Relaxed structures: Pmmn Cu3Al(100) on Pm-3m YPt3(111)

4 cells of Cu3Al(100) on 3 of YPt3(111), with [010] along [1-21]; the film is strained by −1.8% and −3.6% in the plane and +1.5% along its normal. The learned potential PET-MAD placed the film on the substrate, for up to three pairs of terminations. DFT then relaxed up to 6 Å on each side of the interface, with the rest of the substrate held and the rest of the film rigid, and the same atoms of each slab alone.

The interface (24 Al, 72 Cu, 45 Pt and 15 Y atoms), relaxed in r2SCAN+rVV10:
156
Lattice="0 10.014 0 -8.6724 -5.007 0 0 0 35.84" pbc="T T F"
Y -2.893 -1.665 6.617
Y -5.784 3.342 6.617
Y -0.003 3.342 6.617
Pt -7.237 -4.174 6.843
Pt -5.783 -1.649 6.845
Pt -7.216 0.832 6.843
Pt -4.346 0.833 6.843
Pt -1.435 0.832 6.843
Pt -2.893 3.358 6.845
Pt -4.325 5.839 6.843
Pt -1.456 5.84 6.843
Pt -0.002 8.365 6.845
Pt -7.247 -2.49 9.148
Pt -4.318 -2.489 9.148
Pt -2.891 -0.019 9.149
Pt -7.209 2.518 9.148
Pt -4.356 2.517 9.148
Pt -1.427 2.518 9.148
Pt -5.782 4.988 9.149
Pt 0 4.988 9.149
Pt -1.465 7.524 9.148
Y -5.781 0.002 9.156
Y 0 0.002 9.156
Y -2.89 5.009 9.156
Y -5.782 -3.338 11.498
Pt -7.227 -0.834 11.498
Pt -4.336 -0.834 11.498
Pt -1.445 -0.835 11.498
Pt -5.782 1.669 11.498
Y -2.891 1.669 11.498
Pt 0 1.669 11.498
Pt -7.227 4.173 11.498
Pt -4.336 4.173 11.498
Pt -1.445 4.173 11.498
Pt -2.891 6.676 11.498
Y 0 6.676 11.498
Pt -5.774 -1.68 13.823
Pt -7.226 0.832 13.825
Pt -4.317 0.844 13.846
Pt -1.455 0.842 13.847
Pt -8.67 3.329 13.821
Pt -7.218 5.838 13.827
Y -5.77 3.346 13.883
Pt -2.886 3.333 13.872
Y -0.007 3.346 13.877
Pt -4.334 5.843 13.871
Pt -1.436 5.844 13.869
Y -2.889 8.341 13.896
Y -5.78 -0.018 16.092
Y -8.666 4.99 16.095
Pt -7.221 -2.545 16.21
Pt -7.23 2.464 16.216
Y -2.884 4.997 16.157
Pt -4.441 -2.534 16.277
Pt -8.627 0.041 16.289
Pt -2.895 0 16.271
Pt -4.301 2.448 16.306
Pt -1.474 2.449 16.298
Pt -5.811 5.045 16.296
Pt -1.329 7.481 16.268
Al -2.87 7.638 18.22
Al -2.865 2.564 18.432
Cu -4.983 3.855 18.483
Cu -0.745 3.851 18.463
Al -7.194 -2.404 18.607
Cu -5.007 -1.181 18.615
Cu -7.249 0.091 18.599
Cu -5.04 1.319 18.606
Cu -0.698 1.333 18.594
Al -7.194 2.603 18.614
Cu -7.16 5.096 18.603
Cu -4.986 6.308 18.577
Cu -0.75 6.313 18.568
Cu -0.718 8.816 18.621
Cu -2.859 0.068 18.747
Cu -2.86 5.104 18.902
Al -8.646 -4.911 20.672
Cu -6.466 -3.641 20.702
Cu -8.652 -2.396 20.688
Cu -4.297 -2.42 20.674
Cu -6.473 -1.151 20.69
Cu -2.144 -1.174 20.721
Cu -6.472 1.346 20.7
Cu -2.138 1.357 20.713
Cu -8.648 2.586 20.714
Cu -4.311 2.615 20.657
Cu -6.468 3.837 20.697
Al -0.002 5.096 20.704
Al -4.314 0.103 20.764
Cu -2.125 3.808 20.751
Al -4.354 5.098 20.795
Cu -2.125 6.398 20.753
Al -7.204 -2.406 22.828
Cu -5.039 -1.155 22.824
Cu -7.187 0.092 22.814
Cu -2.849 0.093 22.848
Cu -5.041 1.346 22.829
Cu -0.698 1.345 22.814
Al -7.202 2.596 22.836
Al -2.874 2.591 22.836
Cu -5.038 3.843 22.845
Cu -0.692 3.849 22.84
Cu -7.187 5.104 22.805
Cu -2.85 5.1 22.841
Cu -0.695 6.348 22.846
Cu -5.042 6.36 22.848
Al -2.869 7.608 22.846
Cu -0.692 8.863 22.818
Al -8.643 -4.899 24.961
Cu -6.466 -3.647 24.961
Cu -8.639 -2.396 24.962
Cu -4.302 -2.396 24.962
Cu -6.465 -1.147 24.963
Cu -2.129 -1.147 24.963
Al -8.643 0.108 24.961
Al -4.306 0.108 24.961
Cu -6.466 1.36 24.961
Cu -2.13 1.36 24.961
Cu -8.639 2.611 24.962
Cu -4.302 2.611 24.962
Cu -6.465 3.86 24.963
Cu -2.129 3.86 24.963
Al -4.306 5.115 24.961
Cu -2.13 6.367 24.961
Al -7.18 -2.395 27.069
Cu -5.017 -1.136 27.063
Cu -7.191 0.107 27.06
Cu -2.854 0.107 27.06
Cu -5.018 1.349 27.062
Cu -0.682 1.349 27.062
Al -7.18 2.612 27.069
Al -2.844 2.612 27.069
Cu -5.017 3.871 27.063
Cu -0.681 3.871 27.063
Cu -7.191 5.114 27.06
Cu -2.854 5.114 27.06
Cu -5.018 6.356 27.062
Cu -0.682 6.356 27.062
Al -2.844 7.619 27.069
Cu -0.681 8.878 27.063
Cu -6.476 -3.651 29.177
Cu -8.642 -2.4 29.169
Cu -4.306 -2.4 29.169
Cu -6.474 -1.151 29.179
Cu -2.138 -1.151 29.179
Cu -6.476 1.357 29.177
Cu -2.139 1.357 29.177
Cu -8.642 2.607 29.169
Cu -4.306 2.607 29.169
Cu -6.474 3.856 29.179
Cu -2.138 3.856 29.179
Cu -2.139 6.364 29.177
Al -8.642 -4.904 29.281
Al -8.642 0.103 29.281
Al -4.306 0.103 29.281
Al -4.306 5.11 29.281

The strained slab of Pmmn Cu3Al(100) alone (24 Al and 72 Cu atoms), relaxed in r2SCAN+rVV10:
96
Lattice="0 10.014 0 -8.6724 -5.007 0 0 0 24" pbc="T T F"
Al -7.213 -2.444 6.588
Al -7.213 2.563 6.588
Al -2.877 2.563 6.588
Al -2.877 7.57 6.588
Cu -5.033 -1.191 6.719
Cu -7.203 0.058 6.722
Cu -2.867 0.058 6.723
Cu -5.041 1.311 6.716
Cu -0.705 1.311 6.716
Cu -5.033 3.816 6.718
Cu -0.697 3.816 6.718
Cu -7.203 5.066 6.723
Cu -2.867 5.066 6.723
Cu -5.041 6.318 6.716
Cu -0.705 6.318 6.715
Cu -0.697 8.823 6.719
Al -8.651 -4.921 8.822
Cu -6.476 -3.659 8.814
Cu -8.644 -2.418 8.841
Cu -4.308 -2.418 8.84
Cu -6.477 -1.182 8.817
Cu -2.141 -1.182 8.818
Al -8.651 0.086 8.821
Al -4.315 0.086 8.822
Cu -6.476 1.348 8.814
Cu -2.139 1.348 8.813
Cu -8.644 2.589 8.84
Cu -4.308 2.589 8.84
Cu -6.477 3.825 8.817
Cu -2.141 3.825 8.817
Al -4.315 5.093 8.822
Cu -2.139 6.355 8.814
Al -7.194 -2.415 10.938
Cu -5.029 -1.158 10.93
Cu -7.182 0.09 10.924
Cu -2.846 0.09 10.924
Cu -5.03 1.34 10.93
Cu -0.694 1.34 10.93
Al -7.194 2.592 10.937
Al -2.858 2.592 10.937
Cu -5.028 3.849 10.93
Cu -0.692 3.849 10.93
Cu -7.182 5.097 10.924
Cu -2.846 5.097 10.924
Cu -5.03 6.347 10.93
Cu -0.694 6.347 10.93
Al -2.858 7.599 10.937
Cu -0.692 8.856 10.931
Al -8.652 -4.925 13.052
Cu -6.475 -3.673 13.052
Cu -8.648 -2.422 13.053
Cu -4.311 -2.422 13.053
Cu -6.474 -1.172 13.054
Cu -2.138 -1.172 13.054
Al -8.652 0.082 13.052
Al -4.315 0.082 13.052
Cu -6.475 1.334 13.052
Cu -2.139 1.334 13.052
Cu -8.648 2.585 13.053
Cu -4.311 2.585 13.053
Cu -6.474 3.835 13.054
Cu -2.138 3.835 13.054
Al -4.315 5.089 13.052
Cu -2.139 6.341 13.052
Al -7.189 -2.42 15.16
Cu -5.026 -1.162 15.154
Cu -7.199 0.081 15.15
Cu -2.863 0.081 15.15
Cu -5.027 1.323 15.153
Cu -0.691 1.323 15.153
Al -7.189 2.587 15.16
Al -2.853 2.587 15.16
Cu -5.026 3.845 15.154
Cu -0.69 3.845 15.154
Cu -7.199 5.088 15.15
Cu -2.863 5.088 15.15
Cu -5.027 6.33 15.153
Cu -0.691 6.33 15.153
Al -2.853 7.594 15.16
Cu -0.69 8.852 15.154
Cu -6.485 -3.676 17.268
Cu -8.651 -2.426 17.26
Cu -4.315 -2.426 17.26
Cu -6.483 -1.177 17.27
Cu -2.147 -1.177 17.27
Cu -6.485 1.331 17.268
Cu -2.148 1.331 17.268
Cu -8.651 2.581 17.26
Cu -4.315 2.581 17.26
Cu -6.483 3.83 17.27
Cu -2.147 3.83 17.27
Cu -2.148 6.338 17.268
Al -8.651 -4.929 17.372
Al -8.651 0.078 17.372
Al -4.315 0.078 17.372
Al -4.315 5.085 17.372
